Crystal record: Sr4Hf3RuO12 (P4/mmm)

This crystal was derived from Ba4Hf3TiO12 (Amm2; itself a constructed crystal) by replacing Ti by Ru, then replacing Ba by Sr.

Structure relaxed by r2SCAN in the program VASP. Relaxed separately: PBEsol (VASP) and the machine-learned potential SevenNet-0.

Computing times, on virtual CPUs of a shared Intel Xeon server
Method | k-points | One run
r2SCAN (VASP) | 2×7×7 | not given
PBEsol (VASP) | 2×7×7 | not given
HSE06 (VASP) | 1×4×4 | not given
SevenNet-0 | n/a | under 1 s on 1 CPU
PBEsol+DMFT (w2dynamics) | 8×8×2 | 14 min on 8 CPUs
One run is the wall time to compute the 20-atom cell from scratch, at fixed geometry with those k-points, plus any analysis of its bands, orbitals and charges, which differs between methods. DMFT's k-points and times are for primitive cells, which can have fewer atoms, and one run covers its bands and all the iterations of its loop.

A machine-learned potential finds that this structure, once disturbed, distorts and gains at least 18 meV per atom. r2SCAN tends to overstate a metal's moments. The spins were started parallel, and another order may lie lower.

The crystal is tetragonal (P4/mmm). Its primitive cell in extended XYZ format, in Å:
20
Lattice="16.2396 0 0 0 2.8801 2.8801 0 -2.8801 2.8801" pbc="T T T"
O 2.059 0 2.878
O 14.18 0 2.878
O 6.164 0 2.878
O 10.076 0 2.878
O 0 -1.44 4.318
O 0 1.44 4.318
O 8.12 1.44 4.318
O 8.12 -1.44 4.318
O 4.106 1.44 4.318
O 12.134 -1.44 4.318
O 12.134 1.44 4.318
O 4.106 -1.44 4.318
Ru 8.12 0 2.878
Sr 2.066 0 5.758
Sr 14.174 0 5.758
Sr 6.208 0 5.758
Sr 10.032 0 5.758
Hf 0 0 2.878
Hf 4.109 0 2.878
Hf 12.13 0 2.878

Property | Method and value
Formation energy (eV/atom) | r2SCAN gives −3.297, SevenNet-0 gives −2.986
Spin moment per atom (μB) | r2SCAN gives 0.11, PBEsol gives 0.07
Volume per atom (Å³) | r2SCAN gives 13.47, SevenNet-0 gives 13.84
Bulk modulus (GPa) | SevenNet-0 gives 162

It has no band gap in r2SCAN, and the states at the Fermi level are mainly Ru d and O p. Dynamical mean-field theory (PBEsol+DMFT in w2dynamics; U = 4.8 eV and J = 0.62 eV on Ru d; a static U of 8 eV on O p) describes the paramagnet at 600 K. Such results depend on U and J, and some true Mott insulators stay metals. The paramagnet is a metal whose quasiparticles are damped, so its mass enhancement is rough. It has a mass enhancement of 3.8 and unscreened d moments of up to 1.5 μB.

At 0 K, SevenNet-0 finds it unstable, with imaginary vibration in a supercell of 80 atoms (down to 164i cm⁻¹).